Relaxed crystal structures

WTeO5 (P21), relaxed in r2SCAN:
{"group": "P2_1", "cell": {"a": 5.484, "b": 4.897, "c": 8.233, "beta": 103.26}, "sites": [["Te", "2a", 0.1188, 0, 0.3748], ["W", "2a", 0.262, 0.4299, 0.0262], ["O", "2a", 0.0438, 0.6782, 0.0736], ["O", "2a", 0.1085, 0.3399, 0.48], ["O", "2a", 0.177, 0.5475, 0.7879], ["O", "2a", 0.2987, 0.2321, 0.2152], ["O", "2a", 0.4572, 0.1296, 0.9312]]}
